Relaxed surfaces of GaSiS (R-3m)

Miller indices refer to the conventional cell with roughly a = 3.7 Å, c = 32.2 Å. A slab's termination, or an adsorbate's site, needn't be the most stable one. Unless it was free, the lattice is the bulk crystal's, which may come from another functional.

A (0001) slab (2 Ga, 2 S and 2 Si atoms), relaxed in r2SCAN+D4:
6
Lattice="3.6994 0 0 -1.8497 3.2037 0 0 0 21.5551" pbc="T T F"
S 0 0 6.968
Ga 1.85 1.068 7.975
Si 1.85 1.068 10.363
Si 0 2.136 11.192
Ga 0 2.136 13.58
S 0 0 14.587
